Relaxed structures from a DFT study of cyclo[C(CH2CH3)CH2CHCHCHCH] adsorbed on Mo(111)

They can include metastable forms and reference structures, such as a clean host or a free molecule. Learned potentials proposed many of the starting structures, and made any amorphous part.

A slab (C8H11Mo84), relaxed in rev-vdW-DF2 with the first 42 atoms held:
103
Lattice="11.7814 0 0 -5.8907 10.203 0 0 0 27.5" pbc="T T F"
Mo 9.257 0.486 6
Mo 1.683 1.943 6
Mo 5.891 3.401 6
Mo -1.683 4.859 6
Mo 2.525 6.316 6
Mo 6.732 7.774 6
Mo -0.841 9.231 6
Mo 6.732 0.972 6.909
Mo -0.841 2.429 6.909
Mo 3.366 3.887 6.909
Mo 7.574 5.344 6.909
Mo 0 6.802 6.909
Mo 4.208 8.26 6.909
Mo -3.366 9.717 6.909
Mo 0 0 7.818
Mo 4.208 1.458 7.818
Mo 8.415 2.915 7.818
Mo 0.842 4.373 7.818
Mo 5.049 5.83 7.818
Mo -2.525 7.288 7.818
Mo 1.683 8.745 7.818
Mo 9.257 0.486 8.727
Mo 1.683 1.943 8.727
Mo 5.891 3.401 8.727
Mo -1.683 4.859 8.727
Mo 2.525 6.316 8.727
Mo 6.732 7.774 8.727
Mo -0.841 9.231 8.727
Mo 6.732 0.972 9.636
Mo -0.841 2.429 9.636
Mo 3.366 3.887 9.636
Mo 7.574 5.344 9.636
Mo 0 6.802 9.636
Mo 4.208 8.26 9.636
Mo -3.366 9.717 9.636
Mo 0 0 10.545
Mo 4.208 1.458 10.545
Mo 8.415 2.915 10.545
Mo 0.842 4.373 10.545
Mo 5.049 5.83 10.545
Mo -2.525 7.288 10.545
Mo 1.683 8.745 10.545
Mo 9.252 0.488 11.463
Mo 1.689 1.943 11.465
Mo 5.893 3.404 11.471
Mo -1.685 4.854 11.464
Mo 2.522 6.319 11.465
Mo 6.729 7.774 11.465
Mo -0.842 9.229 11.474
Mo 6.735 0.975 12.397
Mo -0.841 2.426 12.387
Mo 3.37 3.892 12.391
Mo 7.575 5.344 12.358
Mo -0.008 6.798 12.399
Mo 4.202 8.249 12.386
Mo -3.363 9.706 12.395
Mo 11.773 0.005 13.289
Mo 4.205 1.451 13.3
Mo 8.405 2.937 13.307
Mo 0.845 4.364 13.28
Mo 5.07 5.827 13.309
Mo -2.559 7.25 13.276
Mo 1.666 8.745 13.294
Mo -1.677 4.868 14.215
Mo 6.745 7.791 14.205
Mo 9.254 0.477 14.256
Mo 1.69 1.946 14.266
Mo 5.891 3.408 14.259
Mo 2.505 6.32 14.255
Mo -0.885 9.187 14.278
Mo 6.734 0.985 15.023
Mo -0.85 2.438 15.014
Mo 3.367 3.907 15.033
Mo -0.013 6.787 15.039
Mo 4.201 8.241 15.015
Mo -3.387 9.719 15.026
Mo 7.554 5.337 15.148
Mo 11.752 0.028 15.736
Mo 4.207 1.457 15.736
Mo 1.682 8.766 15.738
Mo 8.426 2.881 15.803
Mo 0.87 4.319 15.771
Mo 4.96 5.853 15.802
Mo -2.491 7.309 15.898
C 7.85 4.559 17.314
C 6.939 5.725 17.285
H 0.89 5.829 17.396
H 7.296 3.644 17.648
H -1.849 3.99 17.564
H 5.903 5.522 17.697
C 7.492 7.019 17.673
H 6.805 7.863 17.757
C -2.578 4.71 18.009
C -2 6.118 17.973
C -2.966 7.162 18.115
H 0.173 4.344 18.235
C 0.46 5.408 18.349
H -2.649 8.144 18.49
C -0.721 6.277 18.774
H -0.409 7.335 18.762
H 9.106 4.399 19.075
H 1.288 5.441 19.072
H -0.95 6.03 19.833

A slab (C8H11Mo84), relaxed in rev-vdW-DF2 with the first 42 atoms held:
103
Lattice="11.7814 0 0 -5.8907 10.203 0 0 0 27.5" pbc="T T F"
Mo 9.257 0.486 6
Mo 1.683 1.943 6
Mo 5.891 3.401 6
Mo -1.683 4.859 6
Mo 2.525 6.316 6
Mo 6.732 7.774 6
Mo -0.841 9.231 6
Mo 6.732 0.972 6.909
Mo -0.841 2.429 6.909
Mo 3.366 3.887 6.909
Mo 7.574 5.344 6.909
Mo 0 6.802 6.909
Mo 4.208 8.26 6.909
Mo -3.366 9.717 6.909
Mo 0 0 7.818
Mo 4.208 1.458 7.818
Mo 8.415 2.915 7.818
Mo 0.842 4.373 7.818
Mo 5.049 5.83 7.818
Mo -2.525 7.288 7.818
Mo 1.683 8.745 7.818
Mo 9.257 0.486 8.727
Mo 1.683 1.943 8.727
Mo 5.891 3.401 8.727
Mo -1.683 4.859 8.727
Mo 2.525 6.316 8.727
Mo 6.732 7.774 8.727
Mo -0.841 9.231 8.727
Mo 6.732 0.972 9.636
Mo -0.841 2.429 9.636
Mo 3.366 3.887 9.636
Mo 7.574 5.344 9.636
Mo 0 6.802 9.636
Mo 4.208 8.26 9.636
Mo -3.366 9.717 9.636
Mo 0 0 10.545
Mo 4.208 1.458 10.545
Mo 8.415 2.915 10.545
Mo 0.842 4.373 10.545
Mo 5.049 5.83 10.545
Mo -2.525 7.288 10.545
Mo 1.683 8.745 10.545
Mo 9.26 0.486 11.47
Mo 1.685 1.944 11.471
Mo 5.894 3.396 11.463
Mo -1.681 4.862 11.463
Mo 2.521 6.316 11.466
Mo 6.73 7.775 11.476
Mo -0.846 9.233 11.463
Mo 6.731 0.966 12.385
Mo -0.834 2.431 12.396
Mo 3.365 3.888 12.354
Mo 7.567 5.345 12.392
Mo -0.001 6.793 12.389
Mo 4.208 8.251 12.41
Mo -3.363 9.719 12.397
Mo 4.197 1.485 13.308
Mo 8.423 2.908 13.294
Mo 0.866 4.367 13.31
Mo 5.019 5.79 13.268
Mo -2.538 7.289 13.293
Mo 1.673 8.751 13.291
Mo 5.885 10.198 13.302
Mo 5.902 3.418 14.201
Mo 2.53 6.331 14.215
Mo 9.252 0.48 14.273
Mo 1.683 1.948 14.261
Mo -1.692 4.865 14.256
Mo 6.689 7.731 14.278
Mo -0.848 9.232 14.256
Mo 6.712 0.983 15.02
Mo -0.827 2.448 15.034
Mo 7.573 5.327 15.022
Mo -0.005 6.791 15.011
Mo 4.189 8.246 15.038
Mo -3.36 9.723 15.024
Mo 3.368 3.869 15.139
Mo 0.012 0.012 15.741
Mo 8.441 2.907 15.742
Mo -2.529 7.295 15.737
Mo 1.624 8.774 15.745
Mo 4.24 1.382 15.806
Mo 0.814 4.389 15.813
Mo 5.057 5.852 15.896
C 3.859 3.359 17.29
C 2.552 4.054 17.308
H 1.668 6.05 17.489
H 3.83 2.299 17.693
H 1.745 3.359 17.652
C 5.039 4.115 17.704
H 5.976 3.571 17.826
H 5.46 8.496 17.84
C 3.773 6.223 17.941
H 2.909 8.187 17.946
C 2.475 5.43 17.964
C 4.953 5.451 18.138
H 5.871 5.924 18.507
C 3.619 7.591 18.572
C 4.889 8.404 18.787
H 2.151 5.315 19.023
H 4.649 9.416 19.145
H 3.096 7.478 19.545
H 5.56 7.936 19.524

A slab (C8H11Mo84), relaxed in rev-vdW-DF2 with the first 42 atoms held:
103
Lattice="11.7814 0 0 -5.8907 10.203 0 0 0 27.5" pbc="T T F"
Mo 9.257 0.486 6
Mo 1.683 1.943 6
Mo 5.891 3.401 6
Mo -1.683 4.859 6
Mo 2.525 6.316 6
Mo 6.732 7.774 6
Mo -0.841 9.231 6
Mo 6.732 0.972 6.909
Mo -0.841 2.429 6.909
Mo 3.366 3.887 6.909
Mo 7.574 5.344 6.909
Mo 0 6.802 6.909
Mo 4.208 8.26 6.909
Mo -3.366 9.717 6.909
Mo 0 0 7.818
Mo 4.208 1.458 7.818
Mo 8.415 2.915 7.818
Mo 0.842 4.373 7.818
Mo 5.049 5.83 7.818
Mo -2.525 7.288 7.818
Mo 1.683 8.745 7.818
Mo 9.257 0.486 8.727
Mo 1.683 1.943 8.727
Mo 5.891 3.401 8.727
Mo -1.683 4.859 8.727
Mo 2.525 6.316 8.727
Mo 6.732 7.774 8.727
Mo -0.841 9.231 8.727
Mo 6.732 0.972 9.636
Mo -0.841 2.429 9.636
Mo 3.366 3.887 9.636
Mo 7.574 5.344 9.636
Mo 0 6.802 9.636
Mo 4.208 8.26 9.636
Mo -3.366 9.717 9.636
Mo 0 0 10.545
Mo 4.208 1.458 10.545
Mo 8.415 2.915 10.545
Mo 0.842 4.373 10.545
Mo 5.049 5.83 10.545
Mo -2.525 7.288 10.545
Mo 1.683 8.745 10.545
Mo 9.255 0.489 11.467
Mo 1.681 1.942 11.465
Mo 5.894 3.399 11.47
Mo -1.682 4.861 11.464
Mo 2.525 6.313 11.465
Mo 6.731 7.773 11.466
Mo -0.843 9.231 11.468
Mo 6.721 0.957 12.381
Mo -0.847 2.429 12.385
Mo 3.365 3.87 12.393
Mo 7.573 5.335 12.389
Mo 0.002 6.807 12.385
Mo 4.2 8.253 12.393
Mo -3.363 9.717 12.395
Mo 4.227 1.447 13.275
Mo 8.396 2.898 13.297
Mo 0.842 4.374 13.288
Mo 5.039 5.826 13.296
Mo -2.531 7.29 13.291
Mo 1.667 8.772 13.28
Mo 5.89 10.196 13.291
Mo 9.242 0.479 14.228
Mo 5.876 3.372 14.236
Mo -0.844 9.239 14.249
Mo 1.68 1.942 14.254
Mo -1.679 4.862 14.262
Mo 2.518 6.321 14.26
Mo 6.718 7.765 14.27
Mo -0.856 2.422 15.014
Mo 3.37 3.868 15.026
Mo 7.565 5.324 15.018
Mo 0 6.824 15.018
Mo 4.184 8.267 15.022
Mo -3.349 9.719 15.022
Mo 6.75 0.986 15.153
Mo 0.827 4.377 15.733
Mo 5.032 5.83 15.736
Mo -2.546 7.258 15.735
Mo 5.881 10.191 15.729
Mo 8.48 2.986 15.783
Mo 1.638 8.654 15.849
Mo 4.128 1.415 15.898
C 7.207 1.481 17.333
H 2.825 1.533 17.485
C 7.662 0.13 17.609
C 5.804 1.763 17.587
H 7.91 2.278 17.711
H 5.538 2.823 17.66
H 2.854 10.196 17.703
H -1.223 8.821 17.769
C 4.867 0.764 17.943
C 0.897 9.282 17.955
C -0.56 9.559 18.268
C 3.485 1.177 18.374
H 1.339 8.422 18.478
H 2.936 0.283 18.71
H 3.846 3.231 19.034
C 3.383 2.305 19.406
H -0.711 9.404 19.359
H 2.33 2.528 19.633
H 3.89 2.016 20.339

A slab (C8H11Mo84), relaxed in rev-vdW-DF2 with the first 42 atoms held:
103
Lattice="11.7814 0 0 -5.8907 10.203 0 0 0 27.5" pbc="T T F"
Mo 9.257 0.486 6
Mo 1.683 1.943 6
Mo 5.891 3.401 6
Mo -1.683 4.859 6
Mo 2.525 6.316 6
Mo 6.732 7.774 6
Mo -0.841 9.231 6
Mo 6.732 0.972 6.909
Mo -0.841 2.429 6.909
Mo 3.366 3.887 6.909
Mo 7.574 5.344 6.909
Mo 0 6.802 6.909
Mo 4.208 8.26 6.909
Mo -3.366 9.717 6.909
Mo 0 0 7.818
Mo 4.208 1.458 7.818
Mo 8.415 2.915 7.818
Mo 0.842 4.373 7.818
Mo 5.049 5.83 7.818
Mo -2.525 7.288 7.818
Mo 1.683 8.745 7.818
Mo 9.257 0.486 8.727
Mo 1.683 1.943 8.727
Mo 5.891 3.401 8.727
Mo -1.683 4.859 8.727
Mo 2.525 6.316 8.727
Mo 6.732 7.774 8.727
Mo -0.841 9.231 8.727
Mo 6.732 0.972 9.636
Mo -0.841 2.429 9.636
Mo 3.366 3.887 9.636
Mo 7.574 5.344 9.636
Mo 0 6.802 9.636
Mo 4.208 8.26 9.636
Mo -3.366 9.717 9.636
Mo 0 0 10.545
Mo 4.208 1.458 10.545
Mo 8.415 2.915 10.545
Mo 0.842 4.373 10.545
Mo 5.049 5.83 10.545
Mo -2.525 7.288 10.545
Mo 1.683 8.745 10.545
Mo 9.256 0.487 11.468
Mo 1.687 1.944 11.47
Mo 5.887 3.399 11.468
Mo -1.687 4.859 11.466
Mo 2.524 6.317 11.465
Mo 6.733 7.776 11.465
Mo -0.842 9.229 11.463
Mo 6.73 0.967 12.388
Mo -0.839 2.433 12.397
Mo 3.359 3.897 12.38
Mo 7.563 5.345 12.391
Mo 0.002 6.789 12.388
Mo 4.207 8.249 12.388
Mo -3.364 9.72 12.388
Mo 11.773 0.001 13.293
Mo 4.199 1.48 13.295
Mo 8.415 2.917 13.292
Mo 0.864 4.371 13.273
Mo 5.025 5.809 13.281
Mo -2.527 7.283 13.285
Mo 1.676 8.74 13.292
Mo 1.682 1.969 14.238
Mo 5.88 3.409 14.233
Mo 2.52 6.3 14.242
Mo 9.253 0.492 14.274
Mo -1.682 4.857 14.251
Mo 6.723 7.767 14.263
Mo -0.851 9.22 14.264
Mo 6.718 0.977 15.02
Mo -0.826 2.433 15.029
Mo 7.554 5.341 15.021
Mo 0.015 6.777 15.02
Mo 4.193 8.235 15.017
Mo -3.368 9.733 15.012
Mo 3.379 3.86 15.153
Mo 8.415 2.911 15.734
Mo -2.543 7.298 15.727
Mo 1.654 8.755 15.734
Mo 5.881 10.188 15.731
Mo 4.241 1.362 15.783
Mo 5.044 5.934 15.849
Mo 0.788 4.437 15.902
C 3.618 3.233 17.332
H -0.47 4.725 17.462
C 2.212 3.5 17.588
C 4.542 4.318 17.606
H 3.971 2.232 17.713
H 1.565 2.619 17.681
H 5.599 4.045 17.694
H 2.34 6.846 17.766
C 1.709 4.776 17.947
C 4.119 5.617 17.951
C 2.664 5.911 18.267
C 0.262 4.84 18.369
H 0.012 7.004 18.447
H 4.85 6.255 18.47
H -0.013 3.95 18.963
C -0.196 6.118 19.065
H -1.28 6.085 19.247
H 2.594 6.12 19.356
H 0.308 6.239 20.035

A slab (C8H11Mo84), relaxed in rev-vdW-DF2 with the first 42 atoms held:
103
Lattice="11.7814 0 0 -5.8907 10.203 0 0 0 27.5" pbc="T T F"
Mo 9.257 0.486 6
Mo 1.683 1.943 6
Mo 5.891 3.401 6
Mo -1.683 4.859 6
Mo 2.525 6.316 6
Mo 6.732 7.774 6
Mo -0.841 9.231 6
Mo 6.732 0.972 6.909
Mo -0.841 2.429 6.909
Mo 3.366 3.887 6.909
Mo 7.574 5.344 6.909
Mo 0 6.802 6.909
Mo 4.208 8.26 6.909
Mo -3.366 9.717 6.909
Mo 0 0 7.818
Mo 4.208 1.458 7.818
Mo 8.415 2.915 7.818
Mo 0.842 4.373 7.818
Mo 5.049 5.83 7.818
Mo -2.525 7.288 7.818
Mo 1.683 8.745 7.818
Mo 9.257 0.486 8.727
Mo 1.683 1.943 8.727
Mo 5.891 3.401 8.727
Mo -1.683 4.859 8.727
Mo 2.525 6.316 8.727
Mo 6.732 7.774 8.727
Mo -0.841 9.231 8.727
Mo 6.732 0.972 9.636
Mo -0.841 2.429 9.636
Mo 3.366 3.887 9.636
Mo 7.574 5.344 9.636
Mo 0 6.802 9.636
Mo 4.208 8.26 9.636
Mo -3.366 9.717 9.636
Mo 0 0 10.545
Mo 4.208 1.458 10.545
Mo 8.415 2.915 10.545
Mo 0.842 4.373 10.545
Mo 5.049 5.83 10.545
Mo -2.525 7.288 10.545
Mo 1.683 8.745 10.545
Mo 9.262 0.485 11.468
Mo 1.682 1.941 11.471
Mo 5.89 3.396 11.464
Mo -1.681 4.858 11.466
Mo 2.529 6.32 11.459
Mo 6.73 7.777 11.464
Mo -0.845 9.236 11.466
Mo 6.731 0.962 12.393
Mo -0.835 2.425 12.406
Mo 3.367 3.885 12.393
Mo 7.577 5.342 12.383
Mo 0.003 6.798 12.388
Mo 4.213 8.258 12.4
Mo -3.375 9.719 12.39
Mo 4.194 1.477 13.308
Mo 8.418 2.905 13.297
Mo 0.849 4.371 13.275
Mo 5.055 5.823 13.265
Mo -2.525 7.288 13.286
Mo 1.683 8.751 13.281
Mo 5.864 10.188 13.319
Mo -1.665 4.841 14.238
Mo 2.539 6.309 14.17
Mo 9.234 0.458 14.262
Mo 1.663 1.967 14.276
Mo 5.893 3.403 14.259
Mo 6.714 7.762 14.262
Mo -0.861 9.245 14.253
Mo 6.719 0.962 15.025
Mo -0.854 2.43 15.038
Mo 7.607 5.335 15.008
Mo 0.003 6.805 15.006
Mo -3.387 9.716 15.015
Mo 3.342 3.902 15.105
Mo 4.168 8.21 15.144
Mo 8.416 2.903 15.742
Mo -2.557 7.3 15.735
Mo 0.021 0.03 15.76
Mo 4.205 1.416 15.753
Mo 5.122 5.794 15.76
Mo 1.671 8.746 15.797
Mo 0.889 4.504 15.852
H 0.663 7.807 17.399
C 4.053 6.908 17.543
C 2.905 7.837 17.453
H -0.308 4.265 17.59
C 2.523 4.909 17.626
C 3.844 5.497 17.657
C 1.339 5.747 17.651
H -1.319 6.629 17.828
C 1.55 7.237 17.87
H 4.963 7.302 18.014
H 3.097 8.758 18.031
H 2.453 3.918 18.09
H 4.632 4.899 18.136
C 0.13 5.072 18.287
C -1.03 5.976 18.679
H 1.396 7.488 18.941
H -1.916 5.388 18.954
H 0.439 4.463 19.158
H -0.767 6.63 19.523
